Relaxed surfaces of LaPdGa (Pnma)

Miller indices refer to the conventional cell with roughly a = 7.2 Å, b = 4.5 Å, c = 7.8 Å. A slab's termination, or an adsorbate's site, needn't be the most stable one. Unless it was free, the lattice is the bulk crystal's, which may come from another functional.

A (101) slab (8 Ga, 8 La and 8 Pd atoms), relaxed in r2SCAN:
24
Lattice="4.6414 0 0 0 10.6068 0 0 0 24.5346" pbc="T T F"
La 3.481 1.89 8.002
La 1.16 7.298 8.088
Ga 3.481 5.152 8.35
Pd 1.16 10.375 8.437
Ga 3.481 9.491 8.947
Pd 1.16 4.074 8.978
Ga 1.16 1.695 10.136
Pd 3.481 7.168 10.141
Ga 1.16 6.02 10.926
Pd 3.481 0.794 11.176
La 3.481 3.769 11.15
La 1.16 9.335 11.348
La 3.481 6.871 13.187
La 1.16 1.829 13.384
Pd 1.16 4.805 13.358
Ga 3.481 10.185 13.608
Ga 3.481 3.904 14.398
Pd 1.16 9.037 14.394
Pd 3.481 1.525 15.556
Ga 1.16 6.714 15.588
Pd 3.481 5.831 16.097
Ga 1.16 0.447 16.184
La 3.481 8.907 16.447
La 1.16 3.709 16.533

A (101) slab with H added as an adsorbate (16 Ga, 1 H, 16 La and 16 Pd atoms), relaxed in r2SCAN with the first 28 atoms held:
49
Lattice="9.2828 0 0 0 10.6068 0 0 0 24.5346" pbc="T T F"
La 3.481 1.89 6.752
La 8.122 1.89 6.752
La 1.16 7.298 6.838
La 5.802 7.298 6.838
Ga 3.481 5.152 7.1
Ga 8.122 5.152 7.1
Pd 1.16 10.375 7.187
Pd 5.802 10.375 7.187
Pd 1.16 4.074 7.728
Pd 5.802 4.074 7.728
Ga 3.481 9.491 7.697
Ga 8.122 9.491 7.697
Ga 1.16 1.695 8.886
Ga 5.802 1.695 8.886
Pd 3.481 7.168 8.891
Pd 8.122 7.168 8.891
Ga 1.16 6.02 9.676
Ga 5.802 6.02 9.676
Pd 3.481 0.794 9.926
Pd 8.122 0.794 9.926
La 3.481 3.769 9.9
La 8.122 3.769 9.9
La 1.16 9.335 10.098
La 5.802 9.335 10.098
La 3.481 6.871 11.937
La 8.122 6.871 11.937
Pd 1.16 4.805 12.108
Pd 5.802 4.805 12.108
La 1.156 1.859 12.146
La 5.806 1.859 12.146
Ga 8.122 10.178 12.345
Ga 3.481 10.195 12.354
Ga 8.122 3.958 13.15
Pd 1.163 9.024 13.126
Pd 5.799 9.024 13.126
Ga 3.481 3.908 13.206
Pd 8.122 1.49 14.249
Pd 3.481 1.503 14.266
Ga 1.127 6.677 14.29
Ga 5.835 6.677 14.29
Ga 1.16 0.416 14.903
Ga 5.802 0.416 14.903
Pd 3.481 5.818 14.859
Pd 8.122 5.803 15.072
La 8.122 8.83 15.187
La 3.481 8.851 15.169
La 1.056 3.711 15.364
La 5.907 3.711 15.364
H 8.122 4.619 16.402

A (101) slab with H added as an adsorbate (16 Ga, 1 H, 16 La and 16 Pd atoms), relaxed in r2SCAN with the first 28 atoms held:
49
Lattice="9.2828 0 0 0 10.6068 0 0 0 24.5346" pbc="T T F"
La 3.481 1.89 6.752
La 8.122 1.89 6.752
La 1.16 7.298 6.838
La 5.802 7.298 6.838
Ga 3.481 5.152 7.1
Ga 8.122 5.152 7.1
Pd 1.16 10.375 7.187
Pd 5.802 10.375 7.187
Pd 1.16 4.074 7.728
Pd 5.802 4.074 7.728
Ga 3.481 9.491 7.697
Ga 8.122 9.491 7.697
Ga 1.16 1.695 8.886
Ga 5.802 1.695 8.886
Pd 3.481 7.168 8.891
Pd 8.122 7.168 8.891
Ga 1.16 6.02 9.676
Ga 5.802 6.02 9.676
Pd 3.481 0.794 9.926
Pd 8.122 0.794 9.926
La 3.481 3.769 9.9
La 8.122 3.769 9.9
La 1.16 9.335 10.098
La 5.802 9.335 10.098
La 3.481 6.871 11.937
La 8.122 6.871 11.937
Pd 1.16 4.805 12.108
Pd 5.802 4.805 12.108
La 1.16 1.856 12.101
La 5.802 1.737 12.248
Ga 3.434 10.185 12.344
Ga 8.17 10.185 12.344
Pd 1.161 8.983 13.118
Pd 5.802 9.166 13.096
Ga 3.507 3.884 13.161
Ga 8.096 3.884 13.161
Ga 5.802 6.805 14.256
Pd 3.473 1.499 14.373
Pd 8.131 1.499 14.373
Ga 1.16 6.76 14.405
Ga 1.16 0.386 14.847
Pd 3.485 5.87 14.793
Pd 8.118 5.87 14.793
Ga 5.802 0.743 15.209
La 1.16 3.663 15.235
La 3.585 8.988 15.214
La 8.019 8.988 15.214
La 5.802 3.923 15.346
H 5.801 9.864 16.099

A (101) slab with H added as an adsorbate (16 Ga, 1 H, 16 La and 16 Pd atoms), relaxed in r2SCAN with the first 28 atoms held:
49
Lattice="9.2828 0 0 0 10.6068 0 0 0 24.5346" pbc="T T F"
La 3.481 1.89 6.752
La 8.122 1.89 6.752
La 1.16 7.298 6.838
La 5.802 7.298 6.838
Ga 3.481 5.152 7.1
Ga 8.122 5.152 7.1
Pd 1.16 10.375 7.187
Pd 5.802 10.375 7.187
Pd 1.16 4.074 7.728
Pd 5.802 4.074 7.728
Ga 3.481 9.491 7.697
Ga 8.122 9.491 7.697
Ga 1.16 1.695 8.886
Ga 5.802 1.695 8.886
Pd 3.481 7.168 8.891
Pd 8.122 7.168 8.891
Ga 1.16 6.02 9.676
Ga 5.802 6.02 9.676
Pd 3.481 0.794 9.926
Pd 8.122 0.794 9.926
La 3.481 3.769 9.9
La 8.122 3.769 9.9
La 1.16 9.335 10.098
La 5.802 9.335 10.098
La 3.481 6.871 11.937
La 8.122 6.871 11.937
Pd 1.16 4.805 12.108
Pd 5.802 4.805 12.108
La 1.156 1.84 12.125
La 5.806 1.84 12.125
Ga 3.481 10.194 12.373
Ga 8.122 10.269 12.421
Ga 8.122 3.885 13.093
Pd 1.165 8.942 13.125
Pd 5.797 8.942 13.125
Ga 3.481 3.916 13.197
Pd 3.481 1.554 14.29
Ga 1.165 6.624 14.334
Ga 5.797 6.624 14.334
Pd 8.122 1.489 14.442
Pd 8.122 5.809 14.803
Ga 1.244 0.348 14.854
Ga 5.718 0.348 14.854
Pd 3.481 5.788 14.921
La 3.481 8.786 15.184
La 8.122 8.891 15.183
La 1.042 3.596 15.317
La 5.921 3.596 15.317
H 8.122 2.385 15.964

A (101) slab with CO added as an adsorbate (1 C, 16 Ga, 16 La, 1 O and 16 Pd atoms), relaxed in r2SCAN with the first 28 atoms held:
50
Lattice="9.2828 0 0 0 10.6068 0 0 0 24.5346" pbc="T T F"
La 3.481 1.89 6.752
La 8.122 1.89 6.752
La 1.16 7.298 6.838
La 5.802 7.298 6.838
Ga 3.481 5.152 7.1
Ga 8.122 5.152 7.1
Pd 1.16 10.375 7.187
Pd 5.802 10.375 7.187
Pd 1.16 4.074 7.728
Pd 5.802 4.074 7.728
Ga 3.481 9.491 7.697
Ga 8.122 9.491 7.697
Ga 1.16 1.695 8.886
Ga 5.802 1.695 8.886
Pd 3.481 7.168 8.891
Pd 8.122 7.168 8.891
Ga 1.16 6.02 9.676
Ga 5.802 6.02 9.676
Pd 3.481 0.794 9.926
Pd 8.122 0.794 9.926
La 3.481 3.769 9.9
La 8.122 3.769 9.9
La 1.16 9.335 10.098
La 5.802 9.335 10.098
La 3.481 6.871 11.937
La 8.122 6.871 11.937
Pd 1.16 4.805 12.108
Pd 5.802 4.805 12.108
La 5.802 1.845 12.144
La 1.145 1.851 12.136
Ga 3.473 10.166 12.317
Ga 8.118 10.179 12.356
Pd 1.157 9.04 13.13
Pd 5.795 9.024 13.125
Ga 3.486 3.919 13.207
Ga 8.121 3.895 13.183
Pd 3.463 1.422 14.201
Pd 8.103 1.485 14.267
Ga 1.171 6.726 14.313
Ga 5.744 6.68 14.292
Pd 8.101 5.846 14.806
Ga 1.114 0.423 14.89
Ga 5.809 0.421 14.899
Pd 3.449 5.797 14.985
La 3.479 8.899 15.203
La 8.092 8.853 15.193
La 1.188 3.737 15.404
La 5.759 3.7 15.422
C 3.291 4.517 16.638
O 4.242 4.244 17.353
